Relaxed crystal structures

VWNi2 (Cmmm), relaxed in r2SCAN:
{"group": "Cmmm", "cell": {"a": 5.128, "b": 7.484, "c": 2.583}, "sites": [["V", "2a", 0, 0, 0], ["W", "2b", 0.5, 0, 0], ["Ni", "4f", 0.25, 0.25, 0.5]]}

VWNi2 (I-4m2), relaxed in r2SCAN:
{"group": "I-4m2", "cell": {"a": 3.665, "c": 7.53}, "sites": [["V", "2a", 0, 0, 0], ["W", "2c", 0, 0.5, 0.25], ["Ni", "2b", 0, 0, 0.5], ["Ni", "2d", 0, 0.5, 0.75]]}

VWNi2 (R-3m), relaxed in r2SCAN:
{"group": "R-3m", "cell": {"a": 4.679, "c": 101.136}, "sites": [["V", "3a", 0, 0, 0], ["W", "3b", 0, 0, 0.5], ["Ni", "6c", 0, 0, 0.2504], ["W", "6c", 0, 0, 0.0416], ["V", "6c", 0, 0, 0.2911], ["W", "6c", 0, 0, 0.5423], ["V", "6c", 0, 0, 0.7902], ["W", "6c", 0, 0, 0.0871], ["W", "6c", 0, 0, 0.3372], ["W", "6c", 0, 0, 0.5878], ["W", "6c", 0, 0, 0.8373], ["V", "6c", 0, 0, 0.1131], ["V", "6c", 0, 0, 0.3637], ["V", "6c", 0, 0, 0.6139], ["V", "6c", 0, 0, 0.8643], ["Ni", "18h", 0.8338, 0.1662, 0.0636], ["Ni", "18h", 0.8349, 0.1651, 0.3136], ["Ni", "18h", 0.834, 0.166, 0.5644], ["Ni", "18h", 0.8354, 0.1646, 0.8128]]}

VWNi2 (P-1), relaxed in r2SCAN:
{"group": "P-1", "cell": {"a": 4.38, "b": 4.379, "c": 60.079, "alpha": 85.84, "beta": 93.79, "gamma": 119.91}, "sites": [["V", "2i", 0.1767, -0.012, 0.017], ["Ni", "2i", 0.5081, 0.6516, 0.017], ["Ni", "2i", 0.8445, 0.3244, 0.017], ["V", "2i", 0.5287, -0.0361, 0.0509], ["Ni", "2i", 0.8604, 0.6277, 0.0509], ["Ni", "2i", 0.1966, 0.3002, 0.0509], ["V", "2i", 0.8802, -0.06, 0.0847], ["Ni", "2i", 0.2122, 0.6037, 0.0847], ["Ni", "2i", 0.5485, 0.2763, 0.0847], ["V", "2i", 0.2331, -0.084, 0.1187], ["Ni", "2i", 0.5647, 0.5796, 0.1187], ["Ni", "2i", 0.901, 0.2523, 0.1187], ["V", "2i", 0.5856, -0.1079, 0.1526], ["Ni", "2i", 0.9173, 0.556, 0.1526], ["Ni", "2i", 0.2535, 0.2284, 0.1526], ["V", "2i", 0.9386, -0.1316, 0.1864], ["Ni", "2i", 0.2699, 0.5315, 0.1865], ["Ni", "2i", 0.6067, 0.205, 0.1865], ["V", "2i", 0.2923, -0.1559, 0.2204], ["Ni", "2i", 0.6231, 0.5103, 0.2203], ["Ni", "2i", 0.957, 0.179, 0.2204], ["V", "2i", 0.6432, -0.1804, 0.2552], ["Ni", "2i", 0.9709, 0.487, 0.2539], ["Ni", "2i", 0.3069, 0.1558, 0.2538], ["V", "2i", 1.0594, -0.2026, 0.2886], ["Ni", "2i", 0.3095, 0.4249, 0.2877], ["Ni", "2i", 0.679, 0.1614, 0.288], ["V", "2i", 0.3943, 0.1134, 0.334], ["Ni", "2i", 0.6908, 0.7662, 0.3148], ["Ni", "2i", 1.0394, 0.4341, 0.3251], ["W", "2i", 0.7523, 0.7712, 0.3531], ["W", "2i", 0.0941, 0.4275, 0.3675], ["W", "2i", 0.4362, 0.0841, 0.3828], ["W", "2i", 0.7783, 0.7396, 0.3988], ["W", "2i", 0.1201, 0.395, 0.4144], ["W", "2i", 0.4621, 0.0507, 0.4299], ["W", "2i", 0.8036, 0.7059, 0.4454], ["W", "2i", 0.1457, 0.3616, 0.461], ["W", "2i", 0.4872, 0.0168, 0.4766], ["W", "2i", 0.8293, 0.6725, 0.4922]]}

VWNi2 (P21/m), relaxed in r2SCAN:
{"group": "P2_1/m", "cell": {"a": 4.382, "b": 4.209, "c": 53.781, "beta": 90.02}, "sites": [["Ni", "2e", 0.1613, 0.25, 0], ["V", "2e", 0.6507, 0.25, 0.0226], ["Ni", "2e", 0.1615, 0.25, 0.0451], ["Ni", "2e", 0.6675, 0.25, 0.0678], ["Ni", "2e", 0.1618, 0.25, 0.0903], ["V", "2e", 0.6511, 0.25, 0.1129], ["Ni", "2e", 0.1619, 0.25, 0.1355], ["Ni", "2e", 0.6675, 0.25, 0.1581], ["Ni", "2e", 0.1619, 0.25, 0.1807], ["V", "2e", 0.6515, 0.25, 0.2031], ["Ni", "2e", 0.1622, 0.25, 0.2258], ["Ni", "2e", 0.6684, 0.25, 0.2478], ["Ni", "2e", 0.168, 0.25, 0.2715], ["V", "2e", 0.6908, 0.25, 0.2928], ["W", "2e", 0.2349, 0.25, 0.3216], ["W", "2e", 0.7466, 0.25, 0.3509], ["W", "2e", 0.2479, 0.25, 0.3808], ["V", "2e", 0.7492, 0.25, 0.4107], ["W", "2e", 0.2497, 0.25, 0.4407], ["W", "2e", 0.7498, 0.25, 0.4702], ["W", "2e", 0.25, 0.25, 0.4998], ["V", "2e", 0.7502, 0.25, 0.5297], ["W", "2e", 0.2505, 0.25, 0.5597], ["W", "2e", 0.7511, 0.25, 0.5892], ["W", "2e", 0.2521, 0.25, 0.6189], ["V", "2e", 0.7502, 0.25, 0.6481], ["W", "2e", 0.2436, 0.25, 0.6783], ["Ni", "2e", 0.7063, 0.25, 0.7052], ["Ni", "2e", 0.1781, 0.25, 0.7288], ["V", "2e", 0.6596, 0.25, 0.7511], ["Ni", "2e", 0.1632, 0.25, 0.7741], ["Ni", "2e", 0.6676, 0.25, 0.7967], ["Ni", "2e", 0.1614, 0.25, 0.8193], ["V", "2e", 0.6503, 0.25, 0.8418], ["Ni", "2e", 0.1611, 0.25, 0.8644], ["Ni", "2e", 0.6669, 0.25, 0.887], ["Ni", "2e", 0.1611, 0.25, 0.9097], ["V", "2e", 0.6505, 0.25, 0.9322], ["Ni", "2e", 0.1613, 0.25, 0.9548], ["Ni", "2e", 0.667, 0.25, 0.9774]]}

VWNi2 (Pm), relaxed in r2SCAN:
{"group": "Pm", "cell": {"a": 4.395, "b": 4.219, "c": 50.967, "beta": 89.87}, "sites": [["Ni", "1a", 0.185, 0, 0], ["Ni", "1b", 0.8117, 0.5, 0.0009], ["V", "1a", 0.6495, 0, 0.0267], ["Ni", "1b", 0.3171, 0.5, 0.0242], ["Ni", "1a", 0.1533, 0, 0.0484], ["Ni", "1b", 0.827, 0.5, 0.0486], ["Ni", "1a", 0.6571, 0, 0.0731], ["V", "1b", 0.3388, 0.5, 0.0723], ["Ni", "1a", 0.1517, 0, 0.0963], ["Ni", "1b", 0.8298, 0.5, 0.0962], ["V", "1a", 0.6412, 0, 0.1201], ["Ni", "1b", 0.3232, 0.5, 0.12], ["Ni", "1a", 0.1517, 0, 0.1439], ["Ni", "1b", 0.8292, 0.5, 0.1439], ["Ni", "1a", 0.6571, 0, 0.1677], ["V", "1b", 0.3398, 0.5, 0.1676], ["Ni", "1a", 0.1507, 0, 0.1915], ["Ni", "1b", 0.8284, 0.5, 0.1914], ["V", "1a", 0.6391, 0, 0.2152], ["Ni", "1b", 0.3219, 0.5, 0.2152], ["Ni", "1a", 0.1496, 0, 0.239], ["Ni", "1b", 0.8272, 0.5, 0.2391], ["Ni", "1a", 0.6548, 0, 0.2628], ["V", "1b", 0.3376, 0.5, 0.2628], ["Ni", "1a", 0.1483, 0, 0.2867], ["Ni", "1b", 0.826, 0.5, 0.2866], ["V", "1a", 0.6366, 0, 0.3104], ["Ni", "1b", 0.3195, 0.5, 0.3104], ["Ni", "1a", 0.147, 0, 0.3342], ["Ni", "1b", 0.8247, 0.5, 0.3342], ["Ni", "1a", 0.6523, 0, 0.358], ["V", "1b", 0.3352, 0.5, 0.358], ["Ni", "1a", 0.1459, 0, 0.3818], ["Ni", "1b", 0.8236, 0.5, 0.3818], ["V", "1a", 0.6345, 0, 0.4056], ["Ni", "1b", 0.3171, 0.5, 0.4055], ["Ni", "1a", 0.1451, 0, 0.4294], ["Ni", "1b", 0.8226, 0.5, 0.4294], ["Ni", "1a", 0.6511, 0, 0.4533], ["V", "1b", 0.3331, 0.5, 0.4531], ["Ni", "1a", 0.1445, 0, 0.477], ["Ni", "1b", 0.8226, 0.5, 0.477], ["V", "1a", 0.6356, 0, 0.501], ["Ni", "1b", 0.3172, 0.5, 0.5001], ["Ni", "1a", 0.1474, 0, 0.5246], ["Ni", "1b", 0.8211, 0.5, 0.5249], ["Ni", "1a", 0.6572, 0, 0.549], ["V", "1b", 0.3247, 0.5, 0.5466], ["Ni", "1a", 0.1625, 0, 0.5724], ["Ni", "1b", 0.7891, 0.5, 0.5733], ["V", "1a", 0.7283, 0, 0.5987], ["W", "1b", 0.2563, 0.5, 0.5996], ["W", "1a", 0.2389, 0, 0.6302], ["W", "1b", 0.7436, 0.5, 0.63], ["W", "1a", 0.7401, 0, 0.6614], ["V", "1b", 0.2419, 0.5, 0.6612], ["W", "1a", 0.2404, 0, 0.6925], ["W", "1b", 0.7403, 0.5, 0.6931], ["V", "1a", 0.739, 0, 0.7239], ["W", "1b", 0.2388, 0.5, 0.7238], ["W", "1a", 0.2384, 0, 0.7546], ["V", "1b", 0.7384, 0.5, 0.7546], ["W", "1a", 0.7371, 0, 0.7857], ["W", "1b", 0.2369, 0.5, 0.7861], ["W", "1a", 0.2354, 0, 0.8182], ["W", "1b", 0.7355, 0.5, 0.8177], ["W", "1a", 0.735, 0, 0.8494], ["V", "1b", 0.2347, 0.5, 0.8494], ["W", "1a", 0.2338, 0, 0.8802], ["W", "1b", 0.7337, 0.5, 0.8806], ["V", "1a", 0.7323, 0, 0.912], ["W", "1b", 0.2339, 0.5, 0.9119], ["W", "1a", 0.2306, 0, 0.9433], ["W", "1b", 0.7353, 0.5, 0.943], ["W", "1a", 0.718, 0, 0.9736], ["V", "1b", 0.2463, 0.5, 0.9746]]}

VWNi2 (P21/m), relaxed in r2SCAN:
{"group": "P2_1/m", "cell": {"a": 4.393, "b": 4.253, "c": 32.08, "beta": 90.02}, "sites": [["V", "2e", 0.2027, 0.25, 0.3846], ["V", "2e", 0.203, 0.25, 0.6154], ["V", "2e", 0.2389, 0.25, 0.8499], ["V", "2e", 0.2402, 0.25, 0.1501], ["V", "2e", 0.7022, 0.25, 0.4999], ["V", "2e", 0.7159, 0.25, 0.2676], ["W", "2e", 0.2499, 0.25, 0.0511], ["W", "2e", 0.2498, 0.25, 0.9489], ["W", "2e", 0.7013, 0.25, 0.7325], ["W", "2e", 0.7487, 0.25, 0.8984], ["W", "2e", 0.7503, 0.25, 0], ["W", "2e", 0.7492, 0.25, 0.1017], ["Ni", "2e", 0.181, 0.25, 0.3076], ["Ni", "2e", 0.1833, 0.25, 0.6924], ["Ni", "2e", 0.1771, 0.25, 0.4609], ["Ni", "2e", 0.1768, 0.25, 0.5391], ["Ni", "2e", 0.1934, 0.25, 0.7724], ["Ni", "2e", 0.1924, 0.25, 0.2276], ["Ni", "2e", 0.6782, 0.25, 0.345], ["Ni", "2e", 0.6811, 0.25, 0.6543], ["Ni", "2e", 0.6774, 0.25, 0.4234], ["Ni", "2e", 0.6766, 0.25, 0.5764], ["Ni", "2e", 0.7046, 0.25, 0.812], ["Ni", "2e", 0.7037, 0.25, 0.1885]]}

VWNi2 (P21/m), no spin, relaxed in r2SCAN:
{"group": "P2_1/m", "cell": {"a": 4.376, "b": 4.268, "c": 32.098, "beta": 90}, "sites": [["V", "2e", 0.2214, 0.25, 0.3842], ["V", "2e", 0.2209, 0.25, 0.6158], ["V", "2e", 0.2387, 0.25, 0.85], ["V", "2e", 0.2399, 0.25, 0.15], ["V", "2e", 0.7243, 0.25, 0.4999], ["V", "2e", 0.7174, 0.25, 0.2673], ["W", "2e", 0.2498, 0.25, 0.051], ["W", "2e", 0.2497, 0.25, 0.949], ["W", "2e", 0.7017, 0.25, 0.7329], ["W", "2e", 0.7488, 0.25, 0.8985], ["W", "2e", 0.7502, 0.25, 0], ["W", "2e", 0.7492, 0.25, 0.1016], ["Ni", "2e", 0.1843, 0.25, 0.3072], ["Ni", "2e", 0.1873, 0.25, 0.6926], ["Ni", "2e", 0.1977, 0.25, 0.4615], ["Ni", "2e", 0.1973, 0.25, 0.5386], ["Ni", "2e", 0.1932, 0.25, 0.7727], ["Ni", "2e", 0.1901, 0.25, 0.2275], ["Ni", "2e", 0.6898, 0.25, 0.3453], ["Ni", "2e", 0.692, 0.25, 0.6542], ["Ni", "2e", 0.6971, 0.25, 0.4226], ["Ni", "2e", 0.6967, 0.25, 0.5772], ["Ni", "2e", 0.7046, 0.25, 0.8121], ["Ni", "2e", 0.7028, 0.25, 0.1884]]}
